Relaxed structures from a DFT study of the Rh2Si-terminated MnP-type RhSi(101) / 4 atomic planes of hcp Ru(0001) / Rh2Si-terminated MnP-type RhSi(101) junction

They can include metastable forms and reference structures, such as a clean host or a free molecule. Learned potentials proposed many of the starting structures, and made any amorphous part.

The stack (Rh72Ru48Si72), relaxed in r2SCAN under constraints:
192
Lattice="8.3385 0 0 0 9.3022 0 0 0 47" pbc="T T F"
Rh 5.889 0 6.5
Rh 1.744 1.55 6.519
Rh 5.889 3.101 6.5
Rh 1.744 4.651 6.519
Rh 5.889 6.201 6.5
Rh 1.744 7.752 6.519
Si 8.271 0 6.754
Si 8.271 3.101 6.754
Si 8.271 6.201 6.754
Si 3.552 0 7.233
Si 3.552 3.101 7.233
Si 3.552 6.201 7.233
Si 5.424 1.55 8.288
Si 5.424 4.651 8.288
Si 5.424 7.752 8.288
Si 0.705 1.55 8.767
Si 0.705 4.651 8.767
Si 0.705 7.752 8.767
Rh 7.232 0 9.002
Rh 3.087 1.55 9.021
Rh 7.232 3.101 9.002
Rh 3.087 4.651 9.021
Rh 7.232 6.201 9.002
Rh 3.087 7.752 9.021
Rh 1.145 0 10.701
Rh 5.339 1.55 10.721
Rh 1.145 3.101 10.701
Rh 5.339 4.651 10.721
Rh 1.145 6.201 10.701
Rh 5.339 7.752 10.721
Si 3.527 0 10.955
Si 3.527 3.101 10.955
Si 3.527 6.201 10.955
Si 7.147 0 11.434
Si 7.147 3.101 11.434
Si 7.147 6.201 11.434
Si 0.687 1.55 12.494
Si 0.671 4.645 12.485
Si 0.703 7.755 12.504
Si 4.316 1.584 13.005
Si 4.32 4.635 13.012
Si 4.304 7.755 13.039
Rh 2.481 0.027 13.207
Rh 6.718 1.651 13.225
Rh 2.457 3.104 13.164
Rh 6.706 4.577 13.215
Rh 2.466 6.167 13.182
Rh 6.707 7.737 13.22
Rh 4.798 0.033 14.844
Rh 4.808 3.102 14.846
Si 7.235 0.071 14.926
Rh 4.749 6.219 14.857
Rh 0.665 1.613 15.048
Rh 0.61 4.532 15.014
Si 7.212 6.109 14.968
Rh 0.653 7.75 14.971
Si 7.085 3.057 15.375
Si 2.523 3.138 15.499
Si 2.452 5.992 15.522
Si 2.513 0.012 15.596
Rh 6.575 7.73 16.518
Rh 6.864 1.177 17.034
Rh 3.505 1.67 17.064
Rh 3.581 4.548 17.106
Rh 6.893 4.93 17.058
Rh 2.527 7.576 17.155
Si 5.446 3.064 17.398
Si 4.647 8.917 17.356
Si 1.01 1.662 17.505
Si 1.027 4.495 17.509
Si 4.849 6.483 17.464
Si 0.183 8.204 17.591
Ru 2.608 0.619 19.403
Ru 8.197 0.616 19.367
Ru 5.349 0.695 19.368
Ru 1.215 3.017 19.42
Ru 6.82 2.963 19.37
Ru 5.409 5.24 19.409
Ru 3.988 7.632 19.441
Ru 6.777 7.593 19.364
Ru 3.981 2.977 19.465
Ru 2.579 5.3 19.452
Ru 8.177 5.299 19.468
Ru 1.289 7.571 19.543
Ru 1.229 1.379 21.502
Ru 3.982 1.385 21.505
Ru 6.789 1.397 21.514
Ru 2.629 3.728 21.535
Ru 5.399 3.708 21.508
Ru 8.162 3.715 21.51
Ru 3.996 6.048 21.526
Ru 6.756 6.053 21.499
Ru 5.389 8.401 21.483
Ru 8.156 8.377 21.497
Ru 1.234 6.041 21.581
Ru 2.61 8.386 21.597
Ru 5.393 0.63 23.613
Ru 8.172 0.612 23.611
Ru 4.023 2.948 23.625
Ru 1.199 2.953 23.619
Ru 6.785 2.966 23.622
Ru 5.371 5.276 23.628
Ru 8.156 5.272 23.573
Ru 1.21 7.617 23.639
Ru 3.993 7.597 23.643
Ru 6.762 7.617 23.576
Ru 2.62 0.648 23.667
Ru 2.637 5.256 23.657
Ru 6.843 6.083 25.608
Ru 1.185 1.381 25.687
Ru 6.774 1.362 25.722
Ru 2.605 3.64 25.718
Ru 8.161 3.732 25.708
Ru 1.208 6.042 25.714
Ru 5.395 8.355 25.668
Ru 8.13 8.362 25.709
Ru 4.043 1.38 25.773
Ru 5.41 3.732 25.779
Ru 3.987 6.062 25.785
Ru 2.632 8.395 25.786
Si 6.655 2.77 27.638
Si 5.721 5.445 27.554
Si 6.521 9.242 27.603
Si 2.643 1.23 27.738
Si 2.067 4.821 27.684
Si 1.89 7.263 27.776
Rh 0.883 2.831 28.04
Rh 8.103 5.759 27.984
Rh 4.046 3.209 28.106
Rh 4.16 8.751 28.097
Rh 0.595 9.252 28.144
Rh 3.813 6.032 28.63
Si 8.102 7.477 29.541
Si 8.035 4.211 29.649
Si 8.113 1.508 29.671
Si 4.336 1.28 29.755
Rh 6.157 2.776 30.148
Rh 6.321 9.149 30.059
Si 4.416 4.356 30.188
Rh 6.236 5.927 30.184
Si 4.532 7.622 30.201
Rh 2.061 1.323 30.298
Rh 1.998 4.472 30.299
Rh 2.048 7.591 30.295
Rh 3.954 2.811 31.941
Rh 3.962 5.996 31.929
Rh 8.073 7.568 31.935
Rh 3.996 9.188 31.906
Rh 8.053 1.349 31.991
Rh 8.061 4.407 31.978
Si 1.576 2.877 32.138
Si 1.561 6.005 32.111
Si 1.579 9.123 32.142
Si 6.295 5.996 32.646
Si 6.258 2.885 32.67
Si 6.292 9.092 32.65
Si 4.405 1.343 33.714
Si 4.405 4.443 33.714
Si 4.405 7.544 33.714
Si 0.785 1.343 34.194
Si 0.785 4.443 34.194
Si 0.785 7.544 34.194
Rh 6.742 1.343 34.447
Rh 2.597 2.893 34.428
Rh 6.742 4.443 34.447
Rh 2.597 5.994 34.428
Rh 6.742 7.544 34.447
Rh 2.597 9.094 34.428
Rh 4.49 1.343 36.147
Rh 0.345 2.893 36.127
Rh 4.49 4.443 36.147
Rh 0.345 5.994 36.127
Rh 4.49 7.544 36.147
Rh 0.345 9.094 36.127
Si 6.302 2.893 36.381
Si 6.302 5.994 36.381
Si 6.302 9.094 36.381
Si 2.682 2.893 36.86
Si 2.682 5.994 36.86
Si 2.682 9.094 36.86
Si 0.81 1.343 37.915
Si 0.81 4.443 37.915
Si 0.81 7.544 37.915
Si 5.528 1.343 38.395
Si 5.528 4.443 38.395
Si 5.528 7.544 38.395
Rh 3.146 1.343 38.648
Rh 7.34 2.893 38.629
Rh 3.146 4.443 38.648
Rh 7.34 5.994 38.629
Rh 3.146 7.544 38.648
Rh 7.34 9.094 38.629

The stack (Rh72Ru48Si72), relaxed in r2SCAN under constraints:
192
Lattice="8.3385 0 0 0 9.3022 0 0 0 47" pbc="T T F"
Rh 4.799 0.915 6.519
Rh 0.605 2.466 6.5
Rh 4.799 4.016 6.519
Rh 0.605 5.566 6.5
Rh 4.799 7.117 6.519
Rh 0.605 8.667 6.5
Si 2.987 2.466 6.754
Si 2.987 5.566 6.754
Si 2.987 8.667 6.754
Si 6.607 2.466 7.233
Si 6.607 5.566 7.233
Si 6.607 8.667 7.233
Si 0.14 0.915 8.288
Si 0.14 4.016 8.288
Si 0.14 7.117 8.288
Si 3.76 0.915 8.767
Si 3.76 4.016 8.767
Si 3.76 7.117 8.767
Rh 6.142 0.915 9.021
Rh 1.948 2.466 9.002
Rh 6.142 4.016 9.021
Rh 1.948 5.566 9.002
Rh 6.142 7.117 9.021
Rh 1.948 8.667 9.002
Rh 0.056 0.915 10.721
Rh 4.2 2.466 10.701
Rh 0.056 4.016 10.721
Rh 4.2 5.566 10.701
Rh 0.056 7.117 10.721
Rh 4.2 8.667 10.701
Si 6.582 2.466 10.955
Si 6.582 5.566 10.955
Si 6.582 8.667 10.955
Si 1.864 2.466 11.434
Si 1.864 5.566 11.434
Si 1.864 8.667 11.434
Si 3.755 0.917 12.502
Si 3.749 4.015 12.487
Si 3.713 7.113 12.477
Si 7.36 0.923 13.046
Si 7.372 4.043 13.005
Si 7.374 7.113 13.021
Rh 5.516 5.578 13.145
Rh 1.421 0.884 13.227
Rh 5.54 2.484 13.215
Rh 1.448 4.119 13.239
Rh 1.407 7.063 13.212
Rh 5.518 8.636 13.171
Si 1.978 2.51 14.906
Rh 7.841 2.531 14.888
Rh 7.837 5.529 14.862
Rh 7.784 8.716 14.868
Rh 3.719 0.87 14.985
Rh 3.742 4.083 15.046
Rh 3.627 7.021 14.984
Si 1.873 8.571 15.012
Si 1.788 5.517 15.368
Si 5.556 5.754 15.453
Si 5.5 8.414 15.504
Si 5.559 2.414 15.612
Rh 1.298 0.903 16.55
Rh 1.507 3.595 17.003
Rh 6.134 4.214 17.056
Rh 6.692 7.033 17.115
Rh 1.615 7.337 17.074
Rh 5.661 0.658 17.157
Si 7.599 2.184 17.376
Si 0.103 5.438 17.38
Si 3.757 4.106 17.482
Si 4.167 6.976 17.525
Si 8.02 8.925 17.534
Si 3.311 1.224 17.567
Ru 1.615 5.3 19.325
Ru 4.456 5.323 19.299
Ru 1.593 0.634 19.383
Ru 2.997 2.913 19.365
Ru 0.244 3 19.407
Ru 5.778 2.953 19.449
Ru 7.141 5.304 19.441
Ru 0.175 7.566 19.43
Ru 7.11 0.684 19.465
Ru 2.954 7.654 19.458
Ru 5.729 7.691 19.477
Ru 4.395 0.633 19.557
Ru 1.576 2.204 21.506
Ru 4.374 2.228 21.532
Ru 7.165 2.226 21.528
Ru 0.213 4.548 21.482
Ru 3.014 4.55 21.479
Ru 1.592 6.861 21.521
Ru 4.393 6.865 21.526
Ru 7.116 6.865 21.527
Ru 0.206 9.172 21.522
Ru 2.949 9.2 21.53
Ru 5.774 4.516 21.56
Ru 5.785 9.195 21.6
Ru 1.586 0.649 23.646
Ru 4.348 0.65 23.645
Ru 7.185 0.664 23.639
Ru 0.214 2.989 23.618
Ru 2.982 3 23.601
Ru 1.596 5.295 23.562
Ru 4.375 5.308 23.621
Ru 7.145 5.314 23.644
Ru 0.182 7.632 23.637
Ru 2.981 7.637 23.57
Ru 5.786 2.962 23.665
Ru 5.776 7.652 23.677
Ru 1.665 6.827 25.603
Ru 4.356 2.244 25.674
Ru 1.593 2.275 25.737
Ru 5.796 4.504 25.741
Ru 0.216 4.557 25.675
Ru 2.95 4.566 25.7
Ru 4.361 6.889 25.709
Ru 2.981 9.186 25.732
Ru 7.201 2.224 25.778
Ru 7.144 6.851 25.773
Ru 0.237 9.17 25.796
Ru 5.73 9.254 25.785
Si 1.395 3.747 27.643
Si 0.56 7.452 27.557
Si 1.385 0.921 27.651
Si 5.82 2.331 27.748
Si 5.219 5.734 27.69
Si 5.019 8.17 27.792
Rh 3.943 3.801 28.043
Rh 2.902 6.825 28.001
Rh 7.228 0.439 28.111
Rh 3.888 0.925 28.068
Rh 7.269 4.192 28.091
Rh 6.949 6.989 28.625
Si 2.871 8.585 29.543
Si 2.883 2.374 29.642
Si 2.806 5.237 29.628
Si 7.443 2.314 29.777
Rh 1.016 0.869 30.107
Rh 0.971 3.781 30.138
Si 7.579 5.366 30.18
Rh 1.018 7.007 30.178
Si 7.593 8.627 30.221
Rh 5.167 2.355 30.3
Rh 5.107 5.479 30.278
Rh 5.156 8.58 30.3
Rh 7.073 0.903 31.925
Rh 7.063 3.831 31.93
Rh 7.065 6.989 31.927
Rh 2.841 8.585 31.939
Rh 2.816 2.356 31.982
Rh 2.828 5.421 31.965
Si 4.674 0.837 32.141
Si 4.678 3.887 32.132
Si 4.662 7.009 32.109
Si 1.063 7.011 32.643
Si 1.045 0.805 32.653
Si 1.03 3.898 32.662
Si 7.506 2.355 33.713
Si 7.506 5.456 33.713
Si 7.506 8.557 33.713
Si 3.886 2.355 34.192
Si 3.886 5.456 34.192
Si 3.886 8.557 34.192
Rh 5.698 0.805 34.426
Rh 1.504 2.355 34.446
Rh 5.698 3.906 34.426
Rh 1.504 5.456 34.446
Rh 5.698 7.006 34.426
Rh 1.504 8.557 34.446
Rh 3.446 0.805 36.126
Rh 7.591 2.355 36.145
Rh 3.446 3.906 36.126
Rh 7.591 5.456 36.145
Rh 3.446 7.006 36.126
Rh 7.591 8.557 36.145
Si 1.064 0.805 36.38
Si 1.064 3.906 36.38
Si 1.064 7.006 36.38
Si 5.783 0.805 36.859
Si 5.783 3.906 36.859
Si 5.783 7.006 36.859
Si 3.911 2.355 37.914
Si 3.911 5.456 37.914
Si 3.911 8.557 37.914
Si 0.291 2.355 38.393
Si 0.291 5.456 38.393
Si 0.291 8.557 38.393
Rh 2.103 0.805 38.628
Rh 6.247 2.355 38.647
Rh 2.103 3.906 38.628
Rh 6.247 5.456 38.647
Rh 2.103 7.006 38.628
Rh 6.247 8.557 38.647

The stack (Rh72Ru48Si72), relaxed in r2SCAN under constraints:
192
Lattice="8.3385 0 0 0 9.3022 0 0 0 47" pbc="T T F"
Rh 4.799 0.915 6.519
Rh 0.605 2.466 6.5
Rh 4.799 4.016 6.519
Rh 0.605 5.566 6.5
Rh 4.799 7.117 6.519
Rh 0.605 8.667 6.5
Si 2.987 2.466 6.754
Si 2.987 5.566 6.754
Si 2.987 8.667 6.754
Si 6.607 2.466 7.233
Si 6.607 5.566 7.233
Si 6.607 8.667 7.233
Si 0.14 0.915 8.288
Si 0.14 4.016 8.288
Si 0.14 7.117 8.288
Si 3.76 0.915 8.767
Si 3.76 4.016 8.767
Si 3.76 7.117 8.767
Rh 6.142 0.915 9.021
Rh 1.948 2.466 9.002
Rh 6.142 4.016 9.021
Rh 1.948 5.566 9.002
Rh 6.142 7.117 9.021
Rh 1.948 8.667 9.002
Rh 0.056 0.915 10.721
Rh 4.2 2.466 10.701
Rh 0.056 4.016 10.721
Rh 4.2 5.566 10.701
Rh 0.056 7.117 10.721
Rh 4.2 8.667 10.701
Si 6.582 2.466 10.955
Si 6.582 5.566 10.955
Si 6.582 8.667 10.955
Si 1.864 2.466 11.434
Si 1.864 5.566 11.434
Si 1.864 8.667 11.434
Si 3.756 0.917 12.501
Si 3.748 4.015 12.486
Si 3.713 7.113 12.477
Si 7.36 0.922 13.044
Si 7.373 4.041 13.006
Si 7.374 7.112 13.021
Rh 5.516 5.575 13.144
Rh 1.421 0.883 13.226
Rh 5.539 2.484 13.214
Rh 1.447 4.117 13.238
Rh 1.406 7.062 13.212
Rh 5.518 8.636 13.171
Si 1.977 2.509 14.906
Rh 7.838 2.526 14.889
Rh 7.836 5.528 14.861
Rh 7.783 8.718 14.869
Rh 3.72 0.87 14.983
Rh 3.74 4.082 15.044
Rh 3.626 7.022 14.981
Si 1.872 8.572 15.012
Si 1.788 5.52 15.365
Si 5.555 5.754 15.451
Si 5.498 8.413 15.503
Si 5.556 2.418 15.611
Rh 1.3 0.904 16.551
Rh 1.508 3.597 17
Rh 6.136 4.216 17.056
Rh 6.692 7.033 17.113
Rh 1.616 7.341 17.074
Rh 5.664 0.66 17.152
Si 7.602 2.19 17.379
Si 0.107 5.441 17.378
Si 3.757 4.112 17.479
Si 4.168 6.98 17.523
Si 8.017 8.927 17.531
Si 3.314 1.227 17.566
Ru 1.619 5.308 19.322
Ru 4.461 5.33 19.295
Ru 1.598 0.642 19.383
Ru 3.002 2.919 19.364
Ru 0.248 3.008 19.407
Ru 7.145 5.31 19.439
Ru 0.18 7.574 19.429
Ru 7.114 0.691 19.461
Ru 5.783 2.962 19.45
Ru 2.959 7.662 19.455
Ru 5.734 7.699 19.475
Ru 4.401 0.641 19.554
Ru 1.58 2.212 21.506
Ru 4.379 2.235 21.532
Ru 7.168 2.233 21.527
Ru 0.217 4.557 21.481
Ru 3.019 4.557 21.477
Ru 1.598 6.868 21.518
Ru 4.397 6.873 21.525
Ru 7.119 6.873 21.526
Ru 0.211 9.18 21.52
Ru 2.955 9.208 21.529
Ru 5.778 4.524 21.56
Ru 5.789 9.203 21.599
Ru 1.592 0.656 23.644
Ru 4.353 0.657 23.645
Ru 7.19 0.672 23.637
Ru 0.218 2.998 23.616
Ru 2.986 3.008 23.601
Ru 1.601 5.303 23.561
Ru 4.379 5.317 23.621
Ru 7.149 5.322 23.644
Ru 0.187 7.64 23.635
Ru 2.985 7.645 23.569
Ru 5.79 2.971 23.666
Ru 5.78 7.66 23.676
Ru 1.666 6.835 25.601
Ru 1.596 2.282 25.732
Ru 4.359 2.253 25.675
Ru 5.799 4.513 25.744
Ru 0.221 4.565 25.673
Ru 2.953 4.573 25.703
Ru 4.366 6.896 25.709
Ru 2.985 9.193 25.736
Ru 7.206 2.231 25.775
Ru 7.148 6.859 25.775
Ru 0.241 9.18 25.792
Ru 5.735 9.263 25.784
Si 1.401 0.928 27.648
Si 1.405 3.752 27.64
Si 0.561 7.467 27.554
Si 5.833 2.345 27.749
Si 5.221 5.744 27.693
Si 5.031 8.177 27.79
Rh 3.953 3.808 28.045
Rh 2.903 6.854 27.994
Rh 7.239 0.447 28.109
Rh 3.909 0.931 28.069
Rh 7.282 4.202 28.092
Rh 6.956 6.996 28.628
Si 2.885 8.597 29.547
Si 2.899 2.378 29.642
Si 2.828 5.264 29.622
Si 7.459 2.327 29.776
Rh 1.029 0.881 30.106
Rh 0.991 3.794 30.132
Si 7.597 5.375 30.182
Rh 1.03 7.019 30.178
Si 7.606 8.638 30.218
Rh 5.183 2.365 30.3
Rh 5.128 5.477 30.287
Rh 5.171 8.592 30.303
Rh 7.088 0.911 31.924
Rh 7.082 3.837 31.929
Rh 7.081 7.001 31.927
Rh 2.855 8.594 31.939
Rh 2.831 2.365 31.981
Rh 2.842 5.429 31.963
Si 4.689 0.846 32.142
Si 4.694 3.895 32.133
Si 4.677 7.017 32.107
Si 1.077 7.018 32.642
Si 1.059 0.814 32.653
Si 1.046 3.907 32.66
Si 7.521 2.363 33.712
Si 7.521 5.464 33.712
Si 7.521 8.565 33.712
Si 3.901 2.363 34.191
Si 3.901 5.464 34.191
Si 3.901 8.565 34.191
Rh 5.713 0.813 34.425
Rh 1.519 2.363 34.445
Rh 5.713 3.914 34.425
Rh 1.519 5.464 34.445
Rh 5.713 7.014 34.425
Rh 1.519 8.565 34.445
Rh 3.461 0.813 36.125
Rh 7.605 2.363 36.144
Rh 3.461 3.914 36.125
Rh 7.605 5.464 36.144
Rh 3.461 7.014 36.125
Rh 7.605 8.565 36.144
Si 1.079 0.813 36.379
Si 1.079 3.914 36.379
Si 1.079 7.014 36.379
Si 5.797 0.813 36.858
Si 5.797 3.914 36.858
Si 5.797 7.014 36.858
Si 3.926 2.363 37.913
Si 3.926 5.464 37.913
Si 3.926 8.565 37.913
Si 0.306 2.363 38.392
Si 0.306 5.464 38.392
Si 0.306 8.565 38.392
Rh 2.118 0.813 38.627
Rh 6.262 2.363 38.646
Rh 2.118 3.914 38.627
Rh 6.262 5.464 38.646
Rh 2.118 7.014 38.627
Rh 6.262 8.565 38.646

The stack (Rh73Ru48Si73), relaxed in r2SCAN under constraints:
194
Lattice="8.3385 0 0 0 9.3022 0 0 0 47" pbc="T T F"
Rh 5.889 0 6.5
Rh 1.744 1.55 6.519
Rh 5.889 3.101 6.5
Rh 1.744 4.651 6.519
Rh 5.889 6.201 6.5
Rh 1.744 7.752 6.519
Si 8.271 0 6.754
Si 8.271 3.101 6.754
Si 8.271 6.201 6.754
Si 3.552 0 7.233
Si 3.552 3.101 7.233
Si 3.552 6.201 7.233
Si 5.424 1.55 8.288
Si 5.424 4.651 8.288
Si 5.424 7.752 8.288
Si 0.705 1.55 8.767
Si 0.705 4.651 8.767
Si 0.705 7.752 8.767
Rh 7.232 0 9.002
Rh 3.087 1.55 9.021
Rh 7.232 3.101 9.002
Rh 3.087 4.651 9.021
Rh 7.232 6.201 9.002
Rh 3.087 7.752 9.021
Rh 1.145 0 10.701
Rh 5.339 1.55 10.721
Rh 1.145 3.101 10.701
Rh 5.339 4.651 10.721
Rh 1.145 6.201 10.701
Rh 5.339 7.752 10.721
Si 3.527 0 10.955
Si 3.527 3.101 10.955
Si 3.527 6.201 10.955
Si 7.147 0 11.434
Si 7.147 3.101 11.434
Si 7.147 6.201 11.434
Si 0.682 1.553 12.491
Si 0.676 4.645 12.489
Si 0.705 7.755 12.503
Si 4.317 1.579 13.009
Si 4.32 4.632 13.016
Si 4.304 7.753 13.037
Rh 2.48 0.031 13.203
Rh 6.711 1.644 13.219
Rh 2.459 3.101 13.168
Rh 6.708 4.575 13.22
Rh 2.471 6.167 13.188
Rh 6.71 7.739 13.221
Rh 4.81 3.103 14.848
Rh 4.786 0.006 14.854
Si 7.226 0.072 14.929
Rh 4.754 6.221 14.869
Rh 0.637 1.63 15.027
Rh 0.629 4.536 15.019
Si 7.234 6.113 14.957
Rh 0.666 7.764 14.969
Si 7.083 3.078 15.368
Si 2.527 3.086 15.512
Si 2.456 6.012 15.537
Si 2.495 0.089 15.588
Rh 6.6 7.727 16.517
Rh 6.86 1.185 17.038
Rh 3.57 1.655 17.092
Rh 3.576 4.538 17.097
Rh 6.92 4.947 17.056
Rh 2.564 7.646 17.129
Si 5.474 3.096 17.401
Si 4.718 8.92 17.384
Si 1.053 1.667 17.49
Si 1.038 4.486 17.504
Si 4.845 6.48 17.452
Si 0.208 8.21 17.58
Ru 2.64 0.639 19.422
Ru 8.233 0.628 19.351
Ru 5.386 0.717 19.389
Ru 1.245 3.03 19.411
Ru 6.859 2.978 19.369
Ru 2.614 5.314 19.447
Ru 5.446 5.258 19.404
Ru 4.018 7.648 19.438
Ru 6.803 7.608 19.361
Ru 4.013 2.999 19.471
Ru 8.208 5.321 19.467
Ru 1.322 7.585 19.532
Ru 1.245 1.409 21.514
Ru 4.003 1.408 21.504
Ru 6.838 1.416 21.512
Ru 5.441 3.731 21.502
Ru 8.202 3.734 21.51
Ru 2.651 3.756 21.537
Ru 4.027 6.071 21.531
Ru 6.785 6.077 21.498
Ru 5.43 8.409 21.477
Ru 8.195 8.399 21.496
Ru 1.26 6.051 21.572
Ru 2.643 8.388 21.587
Ru 8.206 0.63 23.63
Ru 2.614 0.658 23.629
Ru 5.419 0.651 23.56
Ru 4.038 2.98 23.6
Ru 6.837 2.983 23.624
Ru 5.406 5.308 23.624
Ru 8.181 5.284 23.591
Ru 1.24 7.609 23.616
Ru 6.807 7.643 23.593
Ru 1.238 2.984 23.654
Ru 2.669 5.283 23.664
Ru 4.045 7.622 23.656
Ru 4.028 1.419 25.636
Ru 6.858 6.109 25.638
Ru 1.243 1.418 25.736
Ru 6.771 1.396 25.69
Ru 5.421 3.742 25.704
Ru 8.195 3.757 25.739
Ru 1.245 6.016 25.732
Ru 8.204 8.348 25.74
Ru 2.563 8.404 25.743
Ru 5.465 8.43 25.671
Ru 2.657 3.668 25.777
Ru 4 6.077 25.819
Si 6.683 2.868 27.624
Si 5.704 5.335 27.552
Si 3.974 8.193 27.598
Si 7.452 0.225 27.67
Si 2.798 1.803 27.682
Si 1.748 7.08 27.827
Si 2.097 4.638 27.876
Rh 5.189 0.849 28.039
Rh 8.143 5.636 28.054
Rh 1.362 0.01 28.234
Rh 6.224 7.589 28.228
Rh 0.602 2.785 28.368
Rh 4.392 3.427 28.371
Rh 3.792 6.096 28.724
Si 8.304 7.577 29.683
Si 0.095 1.114 29.954
Si 0.059 4.403 29.956
Si 4.606 1.362 30.244
Si 4.747 7.645 30.346
Rh 6.539 2.862 30.377
Si 4.744 4.443 30.459
Rh 6.535 5.933 30.483
Rh 2.265 7.584 30.509
Rh 6.522 9.224 30.527
Rh 2.318 1.459 30.602
Rh 2.329 4.477 30.604
Rh 4.259 2.869 32.2
Rh 4.225 6.085 32.185
Rh 0.002 7.602 32.185
Rh 4.208 9.143 32.195
Rh 8.33 1.404 32.272
Rh 0.02 4.47 32.264
Si 1.857 2.919 32.437
Si 1.836 6.073 32.377
Si 1.839 9.15 32.379
Si 6.554 2.932 32.916
Si 6.564 6.043 32.909
Si 6.543 9.136 32.928
Si 4.675 1.385 33.981
Si 4.675 4.485 33.981
Si 4.675 7.586 33.981
Si 1.055 1.385 34.46
Si 1.055 4.485 34.46
Si 1.055 7.586 34.46
Rh 7.012 1.385 34.714
Rh 2.867 2.935 34.695
Rh 7.012 4.485 34.714
Rh 2.867 6.036 34.695
Rh 7.012 7.586 34.714
Rh 2.867 9.136 34.695
Rh 4.76 1.385 36.414
Rh 0.615 2.935 36.394
Rh 4.76 4.485 36.414
Rh 0.615 6.036 36.394
Rh 4.76 7.586 36.414
Rh 0.615 9.136 36.394
Si 6.572 2.935 36.648
Si 6.572 6.036 36.648
Si 6.572 9.136 36.648
Si 2.952 2.935 37.127
Si 2.952 6.036 37.127
Si 2.952 9.136 37.127
Si 1.08 1.385 38.182
Si 1.08 4.485 38.182
Si 1.08 7.586 38.182
Si 5.799 1.385 38.662
Si 5.799 4.485 38.662
Si 5.799 7.586 38.662
Rh 3.417 1.385 38.915
Rh 7.611 2.935 38.896
Rh 3.417 4.485 38.915
Rh 7.611 6.036 38.896
Rh 3.417 7.586 38.915
Rh 7.611 9.136 38.896
